Relaxed surfaces of ZnF2 (P-3m1)

Miller indices refer to the conventional cell with roughly a = 3.1 Å, c = 4.2 Å. A slab's termination, or an adsorbate's site, needn't be the most stable one. Unless it was free, the lattice is the bulk crystal's, which may come from another functional.

A (0001) slab (8 F and 4 Zn atoms), relaxed in r2SCAN+rVV10:
12
Lattice="3.1135 0 0 -1.5568 2.6964 0 0 0 28.4951" pbc="T T F"
F 1.557 0.899 6.951
Zn 0 0 7.918
F 0 1.798 8.882
F 1.557 0.899 11.176
Zn 0 0 12.139
F 0 1.798 13.103
F 1.557 0.899 15.392
Zn 0 0 16.356
F 0 1.798 17.319
F 1.557 0.899 19.613
Zn 0 0 20.577
F 0 1.798 21.544

A (0001) slab (12 F and 6 Zn atoms), relaxed in r2SCAN+rVV10 with the first 6 atoms held:
18
Lattice="3.1135 0 0 -1.5568 2.6964 0 0 0 36.9142" pbc="T T F"
F 1.557 0.899 15.389
Zn 0 0 16.352
F 0 1.798 17.316
F 1.557 0.899 19.599
Zn 0 0 20.562
F 0 1.798 21.525
F 1.557 0.899 6.951
Zn 0 0 7.918
F 0 1.798 8.882
F 1.557 0.899 11.176
Zn 0 0 12.139
F 0 1.798 13.103
F 1.557 0.899 23.811
Zn 0 0 24.775
F 0 1.798 25.738
F 1.557 0.899 28.032
Zn 0 0 28.996
F 0 1.798 29.963
